Relaxed structures from a DFT study of Zr on B's site in Al7BN8 (Cm)

They can include metastable forms and reference structures, such as a clean host or a free molecule. Learned potentials proposed many of the starting structures, and made any amorphous part.

A periodic cell (Al105B14N120Zr, charge -1), relaxed in r2SCAN:
240
Lattice="9.7746 -9.1373 5.2844 -9.7746 -9.1373 -5.2844 4.8652 -9.1373 -10.5552" pbc="T T T"
N -1.716 -20.035 -13.29
N -1.716 -16.515 -13.29
Al -4.997 -16.751 -13.201
Al 0.049 -22.889 -13.136
Al 0.049 -13.661 -13.136
N 0.831 -21.366 -12.28
Zr -2.271 -18.275 -12.333
N 0.498 -18.275 -12.276
N -4.258 -15.25 -12.3
N 0.831 -15.183 -12.279
Al -2.425 -15.099 -12.287
N 2.97 -21.345 -10.677
N 2.97 -15.205 -10.677
N -1.907 -12.175 -10.686
Al -4.924 -15.229 -10.578
N -1.773 -15.243 -10.554
N 3.111 -24.414 -10.51
Al 0.116 -21.334 -10.533
N 3.076 -18.275 -10.541
Al 0.116 -15.215 -10.532
Al 0 -12.161 -10.549
N 3.111 -12.136 -10.509
Al 4.786 -9.138 -10.483
Al 0.07 -18.275 -10.438
N -1.805 -18.275 -10.304
N -4.274 -13.735 -9.658
Al -2.395 -13.725 -9.656
N 5.516 -25.886 -9.644
Al 2.477 -22.912 -9.629
N 5.486 -22.82 -9.637
N 0.636 -19.811 -9.611
Al 2.508 -19.793 -9.631
N 5.459 -19.819 -9.641
Al 2.508 -16.756 -9.631
N -4.298 -16.726 -9.637
N 0.636 -16.739 -9.611
N 5.46 -16.731 -9.641
N 0.592 -13.675 -9.632
N 5.486 -13.731 -9.637
Al 2.478 -13.638 -9.628
N 0.611 -10.675 -9.639
N 5.516 -10.664 -9.644
Al 2.523 -10.56 -9.578
Al -2.422 -16.668 -9.544
Al 4.924 -22.852 -7.859
Al 4.946 -19.784 -7.852
Al 9.816 -19.802 -7.87
Al 4.946 -16.767 -7.852
Al 9.816 -16.749 -7.87
Al -4.818 -13.697 -7.881
Al 0.054 -13.732 -7.851
Al 4.925 -13.698 -7.859
Al -4.809 -10.669 -7.872
Al 0.1 -10.655 -7.859
Al 4.777 -10.661 -7.916
N 3.019 -22.894 -7.796
N 7.906 -22.632 -7.802
N 7.899 -19.908 -7.814
Al 0.064 -19.816 -7.836
N 3.032 -19.655 -7.79
N 3.033 -16.895 -7.79
Al 0.064 -16.735 -7.837
N 7.899 -16.642 -7.814
N 7.907 -13.918 -7.803
N -1.86 -13.84 -7.811
N 3.02 -13.655 -7.795
N -6.728 -10.78 -7.805
N -1.838 -10.535 -7.805
N -1.858 -16.594 -7.748
N 2.935 -11.003 -7.704
N 2.935 -7.272 -7.704
N 10.548 -18.275 -7.058
Al 2.561 -9.137 -7.15
N 0.647 -21.313 -6.975
Al 2.488 -21.291 -6.969
N 5.693 -21.315 -7.018
B 7.331 -21.293 -7.017
N 10.416 -21.301 -6.991
N 0.806 -18.275 -7.012
B 2.455 -18.275 -7
N 5.538 -18.275 -6.993
Al 7.378 -18.275 -6.98
Al 2.488 -15.258 -6.97
B 7.331 -15.257 -7.017
N -4.082 -15.228 -7.023
B -2.437 -15.225 -6.984
N 0.647 -15.237 -6.975
N 5.694 -15.235 -7.019
N 10.416 -15.25 -6.991
Al 7.35 -12.314 -7.004
B -7.31 -12.211 -7.016
N -4.217 -12.189 -7.023
Al -2.374 -12.184 -6.996
N 0.769 -12.226 -6.994
B 2.414 -12.239 -6.975
N 5.517 -12.162 -7.016
N -4.055 -9.137 -7.034
B -2.412 -9.137 -7.019
N 0.683 -9.137 -7.015
N 5.462 -9.137 -6.987
N 12.692 -18.275 -5.6
N -6.765 -12.23 -5.474
N 2.979 -18.275 -5.398
N -1.921 -15.218 -5.399
N 7.867 -15.237 -5.402
N 2.954 -12.22 -5.354
N -1.875 -9.137 -5.426
N 2.954 -6.055 -5.354
Al 5.009 -21.317 -5.26
Al 4.881 -18.274 -5.276
N 8.024 -18.275 -5.263
Al 9.917 -18.275 -5.268
Al 9.775 -15.252 -5.265
Al -0.019 -15.237 -5.263
Al 5.009 -15.232 -5.26
Al -4.869 -12.194 -5.31
N -1.761 -12.203 -5.259
Al 0.111 -12.206 -5.251
Al 4.851 -12.183 -5.293
N 8.002 -12.169 -5.27
Al -4.733 -9.137 -5.28
Al 0.028 -9.137 -5.31
N 3.057 -9.137 -5.29
Al 0.11 -6.069 -5.251
N 3.13 -21.307 -5.245
Al 0.117 -18.275 -5.248
N 3.13 -15.242 -5.245
N -6.619 -9.138 -5.242
Al 4.901 -9.137 -5.213
Al -7.272 -10.714 -4.487
Al -7.272 -7.561 -4.487
N 0.612 -19.816 -4.351
Al 2.491 -19.82 -4.358
N 5.506 -19.771 -4.363
Al 7.393 -19.76 -4.365
Al -2.404 -16.776 -4.386
N 5.506 -16.778 -4.363
Al 7.394 -16.789 -4.365
N 0.612 -16.734 -4.351
Al 2.491 -16.729 -4.358
N 10.386 -16.738 -4.354
Al 2.478 -13.755 -4.356
N -4.286 -13.684 -4.359
Al -2.4 -13.68 -4.354
N 5.5 -13.677 -4.373
Al 7.379 -13.687 -4.372
N -4.215 -10.689 -4.415
Al -2.346 -10.686 -4.403
N 5.476 -10.686 -4.353
N 0.576 -10.645 -4.359
Al 2.457 -10.634 -4.394
N -4.215 -7.586 -4.415
Al -2.347 -7.589 -4.403
N 0.576 -7.629 -4.359
Al 2.457 -7.641 -4.394
Al 2.478 -4.52 -4.356
Al 12.298 -16.853 -4.294
N 0.596 -13.746 -4.344
N 10.366 -13.738 -4.348
Al 7.352 -10.743 -4.26
N 0.596 -4.528 -4.343
N -1.847 -16.858 -2.581
Al 0.066 -16.774 -2.568
Al 9.874 -16.757 -2.575
Al 4.965 -16.742 -2.588
Al 0.064 -13.705 -2.572
Al 4.956 -13.714 -2.596
Al 9.828 -13.68 -2.567
Al -4.698 -10.754 -2.648
Al 0.047 -10.669 -2.583
Al 4.925 -10.651 -2.576
Al 0.047 -7.607 -2.583
Al 4.925 -7.623 -2.576
Al -4.698 -7.521 -2.648
Al 0.064 -4.571 -2.571
N 7.936 -16.877 -2.521
N 3.046 -16.632 -2.52
N 3.037 -13.827 -2.531
N -1.85 -13.592 -2.507
N 7.914 -13.571 -2.527
N -1.883 -10.773 -2.525
N 7.916 -10.818 -2.464
N 3.014 -10.526 -2.535
N 3.014 -7.749 -2.535
N -1.883 -7.501 -2.525
N -1.85 -4.683 -2.506
N 3.037 -4.448 -2.531
N 0.652 -18.275 -1.678
Al 2.49 -18.275 -1.698
Al -2.381 -15.266 -1.686
N 0.824 -15.227 -1.738
B 2.465 -15.201 -1.732
N 5.558 -15.223 -1.738
Al 7.4 -15.228 -1.711
N 10.543 -15.186 -1.71
B 12.188 -15.173 -1.691
B -2.424 -12.235 -1.7
N 0.645 -12.18 -1.722
Al 2.487 -12.178 -1.722
N 5.692 -12.184 -1.739
B 7.337 -12.186 -1.7
Al -2.436 -9.137 -1.709
N 0.797 -9.138 -1.742
B 2.435 -9.138 -1.734
N 5.53 -9.137 -1.725
Al 7.373 -9.137 -1.693
N 0.645 -6.096 -1.722
Al 2.487 -6.097 -1.722
B -2.424 -6.04 -1.7
Al -2.381 -3.009 -1.686
N 0.824 -3.048 -1.738
N 3.009 -15.182 -0.19
N 7.854 -12.194 -0.115
N 2.967 -9.138 -0.134
Al 0.112 -15.229 0.017
Al 4.905 -15.218 -0.025
N 8.013 -15.208 0.026
Al -0.003 -12.194 -0.001
N 3.124 -12.169 0.006
Al 5.001 -12.183 0.013
Al 9.755 -12.175 0.022
Al 0.104 -9.138 0.01
Al 4.868 -9.138 -0.005
N 8.013 -9.137 0.021
Al -0.002 -6.082 -0.001
N 3.125 -6.106 0.006
Al 5.001 -6.092 0.013
Al 0.113 -3.047 0.017
Al 2.498 -13.659 0.897
N 5.488 -13.729 0.926
Al 7.375 -13.731 0.931
Al 2.481 -10.684 0.901
N 5.487 -10.637 0.903
Al 7.37 -10.636 0.898
Al 2.482 -7.591 0.901
N 5.487 -7.638 0.904
Al 2.498 -4.617 0.896
N 7.927 -10.555 2.703
Al 9.84 -10.638 2.717
B 7.338 -9.138 3.498

A periodic cell (Al105B14N120Zr, charge -2, atomic moments summing to 0.6 μB), relaxed in r2SCAN:
240
Lattice="9.7746 -9.1373 5.2844 -9.7746 -9.1373 -5.2844 4.8652 -9.1373 -10.5552" pbc="T T T"
Al -4.903 -18.267 -15.826
N -1.709 -20.11 -13.287
N -1.701 -16.423 -13.306
Al -4.896 -16.707 -13.155
Al 0.042 -22.887 -13.138
Al 0.056 -13.668 -13.137
Zr -2.135 -18.264 -12.377
N 0.84 -21.368 -12.275
N 0.486 -18.274 -12.274
N -4.251 -15.216 -12.265
N 0.849 -15.182 -12.276
Al -2.415 -15.071 -12.26
N 2.986 -21.332 -10.679
N 2.994 -15.218 -10.682
N -1.911 -12.168 -10.676
Al -0.019 -12.175 -10.558
N 3.117 -24.362 -10.538
Al 0.103 -21.327 -10.529
N 3.079 -18.28 -10.543
Al -4.938 -15.232 -10.524
N -1.766 -15.24 -10.532
Al 0.116 -15.224 -10.532
N 3.109 -12.181 -10.536
Al 0.047 -18.276 -10.422
N -1.796 -18.284 -10.23
N 5.469 -16.736 -9.653
N -4.264 -13.719 -9.655
N 5.489 -13.729 -9.654
N 5.493 -25.89 -9.642
Al 2.468 -22.874 -9.648
N 5.501 -22.823 -9.629
N 0.642 -19.813 -9.606
Al 2.505 -19.79 -9.629
N 5.466 -19.823 -9.627
Al 2.514 -16.764 -9.639
N -4.281 -16.741 -9.64
N 0.65 -16.736 -9.61
Al -2.397 -13.725 -9.634
N 0.602 -13.675 -9.638
Al 2.483 -13.674 -9.65
N 0.591 -10.683 -9.64
Al 2.463 -10.69 -9.65
N 5.481 -10.647 -9.64
Al -2.416 -16.688 -9.526
Al 4.931 -22.844 -7.853
Al 9.825 -19.795 -7.851
Al 4.948 -16.77 -7.866
Al 9.818 -16.748 -7.854
Al -4.877 -13.754 -7.891
Al 0.071 -13.717 -7.854
Al 4.938 -13.709 -7.877
Al -4.822 -10.69 -7.866
Al 4.879 -10.698 -7.873
Al 0.063 -10.646 -7.856
N 3.026 -22.947 -7.829
N 7.914 -22.61 -7.785
N 7.909 -19.898 -7.787
Al 0.061 -19.824 -7.831
Al 4.942 -19.783 -7.844
N 3.032 -19.674 -7.787
N 3.037 -16.881 -7.799
Al 0.076 -16.728 -7.836
N 7.904 -16.664 -7.844
N 7.903 -13.932 -7.841
N -1.834 -13.841 -7.799
N 3.027 -13.591 -7.813
N 2.985 -10.817 -7.808
N -6.737 -10.747 -7.809
N -1.851 -10.58 -7.798
N 2.99 -7.466 -7.833
N -1.836 -16.577 -7.724
B 7.337 -15.262 -7.058
N 0.647 -21.338 -6.985
Al 2.484 -21.334 -6.973
N 5.694 -21.308 -7.014
B 7.339 -21.284 -7.005
N 10.427 -21.303 -6.989
N 0.816 -18.274 -7.011
B 2.451 -18.28 -6.993
N 5.532 -18.272 -6.993
Al 7.37 -18.26 -6.969
N 10.582 -18.273 -7.005
N -4.034 -15.228 -6.993
B -2.419 -15.235 -6.97
N 0.668 -15.22 -6.978
Al 2.507 -15.231 -6.98
N 5.677 -15.241 -7.047
N 10.412 -15.245 -6.978
Al 7.369 -12.353 -6.98
B -7.32 -12.181 -7.021
N -4.24 -12.223 -7.029
Al -2.4 -12.213 -6.993
N 0.811 -12.187 -7.015
B 2.433 -12.175 -7.008
N 5.531 -12.198 -7.005
N -4.078 -9.164 -7.019
B -2.423 -9.17 -6.999
N 0.664 -9.13 -7.009
Al 2.512 -9.124 -6.979
N 5.415 -9.138 -7.028
N 7.833 -15.243 -5.531
N -6.789 -12.204 -5.465
N 2.947 -6.095 -5.494
N 2.982 -18.275 -5.403
N 12.745 -18.274 -5.389
N -1.892 -15.22 -5.361
N 2.975 -12.177 -5.409
N -1.873 -9.165 -5.394
Al 5.008 -21.317 -5.255
Al 0.124 -18.272 -5.25
Al 4.888 -18.267 -5.271
Al 9.87 -18.275 -5.254
Al 0.002 -15.226 -5.263
N 3.146 -15.229 -5.258
Al 5.034 -15.23 -5.268
Al 9.713 -15.235 -5.251
Al -4.888 -12.199 -5.315
N -1.746 -12.208 -5.265
Al 0.127 -12.194 -5.262
Al 4.883 -12.188 -5.277
Al -4.739 -9.146 -5.265
Al 0.021 -9.137 -5.288
Al 0.134 -6.084 -5.271
N 3.132 -21.334 -5.25
N 8.001 -18.252 -5.241
N 7.997 -12.2 -5.24
N -6.634 -9.132 -5.222
N 3.074 -9.123 -5.22
Al 4.945 -9.139 -5.233
Al -7.281 -10.71 -4.451
Al -7.271 -7.548 -4.469
N 0.617 -19.817 -4.356
Al 2.5 -19.835 -4.364
N 5.494 -19.77 -4.359
Al 7.375 -19.752 -4.353
Al -2.392 -16.776 -4.353
N 5.507 -16.773 -4.36
N 0.626 -16.727 -4.353
Al 2.51 -16.72 -4.364
N 10.365 -16.74 -4.366
Al 12.232 -16.717 -4.373
N -4.282 -13.682 -4.357
Al -2.397 -13.677 -4.357
N 0.627 -13.729 -4.355
Al 2.509 -13.732 -4.377
N 5.508 -13.682 -4.364
N 10.37 -13.728 -4.359
N -4.216 -10.702 -4.416
Al -2.352 -10.7 -4.395
N 0.591 -10.649 -4.351
Al 2.474 -10.63 -4.354
N -4.204 -7.588 -4.421
Al -2.336 -7.588 -4.423
N 0.595 -7.632 -4.355
Al 2.516 -4.584 -4.351
N 0.622 -4.548 -4.36
Al 7.409 -16.716 -4.321
Al 7.412 -13.758 -4.311
N 5.479 -10.691 -4.346
Al 2.496 -7.597 -4.327
Al 7.36 -10.745 -4.238
Al -4.708 -10.766 -2.652
Al -4.695 -7.509 -2.658
Al 0.083 -16.756 -2.576
Al 4.984 -16.746 -2.582
Al 9.799 -16.749 -2.588
Al 0.079 -13.696 -2.584
Al 4.981 -13.703 -2.584
Al 9.788 -13.714 -2.582
Al 0.046 -10.679 -2.575
Al 4.933 -10.633 -2.564
Al 0.067 -7.615 -2.58
Al 4.879 -7.573 -2.59
Al 0.094 -4.578 -2.588
N 7.898 -17.013 -2.456
N -1.836 -16.874 -2.515
N 3.055 -16.616 -2.522
N 3.049 -13.82 -2.54
N -1.836 -13.587 -2.518
N -1.885 -10.786 -2.518
N 3.022 -10.569 -2.519
N 2.979 -7.874 -2.464
N -1.876 -7.501 -2.528
N -1.83 -4.695 -2.526
N 2.989 -4.331 -2.497
N 7.892 -13.448 -2.439
N 7.92 -10.787 -2.43
Al 7.436 -15.229 -1.804
Al 2.544 -6.1 -1.805
N 0.672 -18.262 -1.704
Al 2.517 -18.257 -1.702
Al -2.39 -15.233 -1.703
N 0.829 -15.219 -1.743
B 2.482 -15.195 -1.742
N 5.574 -15.223 -1.741
N 10.578 -15.227 -1.743
B 12.196 -15.233 -1.741
B -2.42 -12.218 -1.701
N 0.654 -12.188 -1.714
Al 2.501 -12.192 -1.704
N 5.689 -12.157 -1.715
B 7.351 -12.151 -1.672
N 0.784 -9.164 -1.73
B 2.438 -9.168 -1.717
Al -2.445 -9.138 -1.71
N 5.525 -9.104 -1.723
Al 7.368 -9.113 -1.683
B -2.408 -6.056 -1.713
N 0.675 -6.099 -1.737
Al -2.372 -3.04 -1.714
N 0.798 -3.028 -1.739
N 3.009 -15.181 -0.198
N 7.867 -12.168 -0.056
N 2.972 -9.163 -0.109
Al 0.123 -15.215 0.012
Al 4.918 -15.222 -0.032
N 8.033 -15.219 -0.019
Al 0.011 -12.192 0.007
N 3.131 -12.172 0.029
Al 5.011 -12.173 0.03
Al 9.769 -12.189 0.02
Al 0.106 -9.148 0.014
Al 4.873 -9.131 -0.002
N 8.02 -9.125 0.044
Al 0.025 -6.09 -0.022
N 3.137 -6.11 -0.028
Al 5.013 -6.096 0.018
Al 0.117 -3.048 0.007
Al 2.515 -13.664 0.912
N 5.498 -13.732 0.927
Al 7.392 -13.747 0.905
Al 2.49 -10.686 0.926
N 5.498 -10.624 0.929
Al 7.381 -10.617 0.934
Al 2.493 -7.598 0.876
N 5.503 -7.638 0.928
Al 2.507 -4.617 0.866
Al 9.853 -10.634 2.707
N 7.934 -10.518 2.773
B 7.351 -9.137 3.571

A periodic cell (Al105B14N120Zr, atomic moments summing to 0.6 μB), relaxed in r2SCAN:
240
Lattice="9.7746 -9.1373 5.2844 -9.7746 -9.1373 -5.2844 4.8652 -9.1373 -10.5552" pbc="T T T"
N -1.709 -20.117 -13.304
N -1.709 -16.434 -13.304
Al -4.898 -16.714 -13.157
Al 0.046 -22.886 -13.127
Al 0.046 -13.664 -13.127
Zr -2.134 -18.275 -12.374
N 0.84 -21.37 -12.268
N 0.475 -18.275 -12.269
N -4.248 -15.22 -12.278
N 0.84 -15.18 -12.268
Al -2.411 -15.075 -12.265
N 2.979 -21.332 -10.668
N 2.979 -15.218 -10.668
N -1.923 -12.175 -10.669
Al -4.912 -15.232 -10.559
N 3.111 -24.363 -10.528
Al 0.11 -21.325 -10.523
Al 4.869 -21.324 -10.546
N 3.08 -18.275 -10.536
N -1.776 -15.239 -10.531
Al 0.111 -15.225 -10.523
Al 4.869 -15.226 -10.546
Al -0.028 -12.177 -10.548
N 3.111 -12.186 -10.528
Al 4.864 -9.138 -10.539
Al 0.032 -18.275 -10.416
N -1.817 -18.275 -10.224
N 5.481 -25.897 -9.64
Al 2.472 -22.876 -9.636
N 5.489 -22.819 -9.628
N 0.637 -19.811 -9.6
Al 2.502 -19.785 -9.625
N 5.466 -19.818 -9.628
Al 2.502 -16.765 -9.625
N -4.302 -16.722 -9.624
N 0.637 -16.74 -9.6
N 5.466 -16.732 -9.628
N -4.283 -13.736 -9.642
Al -2.402 -13.729 -9.631
N 0.59 -13.675 -9.628
Al 2.472 -13.674 -9.635
N 5.489 -13.731 -9.628
N 0.588 -10.682 -9.633
Al 2.461 -10.697 -9.645
N 5.481 -10.653 -9.64
Al -2.422 -16.679 -9.521
Al 4.93 -22.843 -7.855
Al -4.821 -13.703 -7.863
Al 4.93 -13.707 -7.855
Al -4.818 -10.672 -7.861
Al 4.877 -10.698 -7.872
Al 0.066 -10.647 -7.851
N 3.019 -22.96 -7.797
N 7.903 -22.608 -7.784
N 7.904 -19.897 -7.793
Al 0.062 -19.824 -7.828
Al 4.94 -19.781 -7.843
Al 9.821 -19.798 -7.845
N 3.029 -19.671 -7.784
N 3.029 -16.879 -7.784
Al 4.941 -16.769 -7.843
Al 9.821 -16.752 -7.845
Al 0.062 -16.726 -7.828
N 7.904 -16.653 -7.793
N 7.904 -13.943 -7.784
N -1.855 -13.828 -7.791
Al 0.057 -13.717 -7.846
N 3.019 -13.59 -7.796
N -6.735 -10.784 -7.804
N 2.982 -10.82 -7.803
N -1.853 -10.533 -7.796
N 2.982 -7.455 -7.803
N -1.858 -16.579 -7.714
N 0.65 -21.331 -6.97
Al 2.489 -21.32 -6.969
N 5.687 -21.311 -7.01
B 7.332 -21.291 -7.01
N 10.417 -21.303 -6.977
N 0.804 -18.275 -7.004
B 2.443 -18.275 -6.988
N 5.528 -18.275 -6.98
Al 7.365 -18.275 -6.965
N 10.581 -18.275 -6.999
B 7.332 -15.259 -7.01
N -4.078 -15.229 -7.003
B -2.433 -15.236 -6.962
N 0.65 -15.219 -6.97
Al 2.488 -15.23 -6.969
N 5.687 -15.239 -7.01
N 10.417 -15.248 -6.977
Al 7.364 -12.338 -6.98
B -7.313 -12.215 -7.014
N -4.228 -12.189 -7.011
Al -2.389 -12.184 -6.983
N 0.8 -12.186 -7.007
B 2.424 -12.177 -7.002
N 5.526 -12.192 -6.994
N -4.068 -9.137 -7.022
B -2.428 -9.137 -7.007
N 0.667 -9.138 -6.996
Al 2.516 -9.138 -6.977
N 5.41 -9.137 -7.018
N -6.786 -12.23 -5.478
N 2.967 -18.275 -5.393
N 12.737 -18.275 -5.377
N -1.919 -15.218 -5.364
N 7.851 -15.237 -5.385
N 2.961 -12.177 -5.397
N -1.881 -9.137 -5.419
N 2.961 -6.097 -5.397
Al 5.008 -21.319 -5.25
Al 4.867 -18.275 -5.266
Al -0.017 -15.225 -5.258
Al 5.008 -15.23 -5.25
Al 9.746 -15.236 -5.264
Al -4.885 -12.192 -5.299
N -1.75 -12.194 -5.257
Al 0.12 -12.191 -5.253
Al 4.862 -12.18 -5.274
Al -4.742 -9.138 -5.262
Al 0.01 -9.138 -5.284
Al 0.12 -6.083 -5.253
N 3.131 -21.322 -5.247
Al 0.119 -18.275 -5.241
N 8.006 -18.275 -5.244
Al 9.878 -18.275 -5.247
N 3.13 -15.227 -5.247
N 7.998 -12.174 -5.247
N -6.636 -9.138 -5.225
N 3.07 -9.137 -5.22
Al 4.942 -9.137 -5.225
Al -7.284 -10.72 -4.466
Al -7.284 -7.556 -4.467
Al 2.489 -19.83 -4.36
N 5.49 -19.771 -4.352
Al 7.37 -19.764 -4.354
N 5.49 -16.778 -4.352
Al 7.37 -16.786 -4.353
Al 2.49 -16.719 -4.36
Al 12.236 -16.716 -4.361
Al -2.401 -13.667 -4.352
Al 2.488 -13.733 -4.37
N 5.491 -13.676 -4.358
N -4.216 -10.692 -4.411
Al -2.353 -10.684 -4.396
N -4.216 -7.584 -4.411
Al -2.353 -7.59 -4.396
Al 2.487 -4.541 -4.37
N 0.608 -19.824 -4.347
Al -2.396 -16.782 -4.349
N 0.608 -16.726 -4.348
N 10.362 -16.731 -4.349
N -4.29 -13.68 -4.349
N 0.61 -13.73 -4.35
Al 7.372 -13.684 -4.348
N 10.365 -13.738 -4.344
N 5.472 -10.689 -4.34
N 0.581 -10.641 -4.345
Al 2.462 -10.633 -4.348
N 0.581 -7.634 -4.345
Al 2.462 -7.64 -4.348
N 0.61 -4.545 -4.35
Al 7.352 -10.733 -4.236
Al 0.075 -16.763 -2.569
Al 9.841 -16.766 -2.566
Al 4.956 -16.739 -2.577
Al 0.072 -13.691 -2.577
Al 4.954 -13.708 -2.579
Al 9.831 -13.696 -2.562
Al -4.705 -10.768 -2.647
Al 0.044 -10.666 -2.567
Al 4.934 -10.647 -2.56
Al 0.045 -7.609 -2.567
Al 4.935 -7.626 -2.56
Al -4.705 -7.507 -2.648
Al 0.072 -4.583 -2.577
N -1.843 -16.881 -2.508
N 7.922 -16.878 -2.512
N 3.039 -16.628 -2.519
N 3.034 -13.812 -2.536
N -1.842 -13.584 -2.512
N 7.919 -13.583 -2.507
N -1.888 -10.773 -2.516
N 3.021 -10.53 -2.51
N 3.022 -7.744 -2.51
N -1.887 -7.502 -2.515
N -1.842 -4.691 -2.511
N 3.034 -4.463 -2.535
N 7.916 -10.833 -2.43
N 0.665 -18.275 -1.701
Al 2.507 -18.275 -1.697
Al -2.384 -15.235 -1.699
N 0.819 -15.22 -1.738
B 2.462 -15.197 -1.73
N 5.546 -15.222 -1.726
Al 7.386 -15.228 -1.698
N 10.574 -15.226 -1.723
B 12.198 -15.235 -1.717
B -2.424 -12.223 -1.695
N 0.648 -12.177 -1.711
Al 2.491 -12.175 -1.702
N 5.696 -12.182 -1.719
B 7.341 -12.176 -1.678
Al -2.454 -9.137 -1.697
N 0.804 -9.137 -1.728
B 2.442 -9.137 -1.71
N 5.538 -9.137 -1.704
Al 7.38 -9.137 -1.674
B -2.424 -6.052 -1.695
N 0.648 -6.098 -1.711
Al 2.491 -6.099 -1.702
N 0.819 -3.055 -1.738
Al -2.384 -3.04 -1.698
N 2.989 -15.182 -0.194
N 7.856 -12.194 -0.079
N 2.973 -9.137 -0.116
Al 0.118 -15.216 0.017
Al 4.89 -15.221 -0.015
N 8.025 -15.218 0.027
N 3.128 -12.169 0.025
Al 5.006 -12.178 0.032
Al 9.757 -12.187 0.026
Al 0.107 -9.138 0.023
Al 4.875 -9.138 0.013
N 3.128 -6.106 0.025
Al 5.006 -6.098 0.033
Al 0.118 -3.059 0.017
N 8.017 -9.137 0.05
Al 2.503 -13.659 0.913
N 5.484 -13.732 0.935
Al 7.373 -13.745 0.932
Al 2.487 -10.682 0.919
N 5.496 -10.633 0.934
Al 7.378 -10.63 0.935
Al 2.487 -7.593 0.92
N 5.496 -7.643 0.934
Al 2.502 -4.617 0.912
Al 9.85 -10.649 2.716
N 7.932 -10.532 2.776
B 7.346 -9.138 3.576

A periodic cell (Al42B5N48Zr, charge +1), relaxed in HSE06:
96
Lattice="9.7657 0 0.0055 4.8829 -9.1373 0.0027 -0.0177 0 -10.5579" pbc="T T T"
Al 5.005 -6.08 -10.545
N 12.903 -6.095 -10.541
Al 9.888 -3.059 -10.543
N 8.021 -3.044 -10.543
N 3.116 -0.001 -10.505
Al 5.006 -0.001 -10.547
Al 7.365 -7.561 -9.747
N 10.4 -7.585 -9.686
Al 12.261 -7.59 -9.686
Al 2.483 -1.579 -9.75
N 5.516 -1.554 -9.689
Al 7.377 -1.549 -9.69
N 5.484 -7.632 -9.629
Al 2.485 -4.628 -9.648
N 10.369 -4.597 -9.622
N 5.487 -4.542 -9.625
Al 7.368 -4.512 -9.645
N 10.368 -1.507 -9.627
N 8.042 -7.395 -7.991
N 3.159 -1.743 -7.993
Al 4.846 -7.57 -7.878
Al 9.939 -7.526 -7.914
Al 4.941 -4.598 -7.856
Al 9.825 -4.542 -7.852
Al 5.056 -1.613 -7.916
Al 9.728 -1.57 -7.876
N 12.712 -7.497 -7.804
N 3.03 -4.783 -7.795
N 7.914 -4.356 -7.791
N 7.827 -1.642 -7.807
N 5.538 -6.111 -6.998
N 10.601 -6.054 -6.991
B 12.211 -6.091 -6.996
Al 7.374 -5.959 -6.99
Al 2.491 -3.18 -6.993
N 5.718 -3.085 -6.994
B 7.328 -3.048 -6.998
N 10.421 -3.028 -6.996
N 0.564 -0.002 -7.017
Zr 2.636 0 -7.026
N 5.371 -0.001 -6.991
Al 7.313 -0.001 -6.973
N 12.753 -6.097 -5.403
N 7.87 -3.042 -5.406
Al 4.882 -6.097 -5.275
N 8.002 -6.105 -5.26
N 3.12 -3.034 -5.262
Al 9.765 -3.042 -5.273
Al 9.889 -6.083 -5.247
Al 5.006 -3.056 -5.25
Al 0.023 -0.001 -5.21
N 7.924 -0.001 -5.237
Al 4.966 -0.001 -5.149
N 3.078 -0.001 -5.027
N 5.5 -4.603 -4.363
Al 7.382 -4.59 -4.367
Al 2.499 -4.549 -4.37
N 10.383 -4.536 -4.36
N 5.483 -7.599 -4.346
N 10.4 -7.599 -4.323
Al 12.264 -7.621 -4.335
N 5.518 -1.54 -4.326
Al 7.381 -1.518 -4.338
N 10.367 -1.54 -4.344
Al 7.367 -7.529 -4.242
Al 2.484 -1.611 -4.245
Al 4.957 -7.625 -2.558
Al 9.853 -7.587 -2.551
Al 4.966 -4.565 -2.585
Al 9.849 -4.574 -2.582
Al 4.97 -1.552 -2.554
Al 9.84 -1.514 -2.555
N 12.812 -7.749 -2.503
N 7.932 -7.447 -2.451
N 7.931 -4.69 -2.536
N 3.049 -4.449 -2.538
N 3.049 -1.692 -2.454
N 7.93 -1.39 -2.505
N 5.719 -6.087 -1.736
B 7.358 -6.063 -1.712
N 10.445 -6.073 -1.712
Al 12.28 -6.088 -1.704
B 2.475 -3.077 -1.715
N 5.562 -3.065 -1.715
Al 7.398 -3.051 -1.707
N 10.602 -3.051 -1.734
N 0.682 -0.001 -1.713
Al 2.519 -0.001 -1.694
N 5.714 0 -1.742
B 7.352 -0.001 -1.724
N 7.87 -6.035 -0.166
N 2.988 -3.105 -0.169
N 7.888 -0.001 -0.139
Al 9.772 -6.075 -0.01
Al 4.889 -3.065 -0.013
Al 0.017 -0.001 -0.002
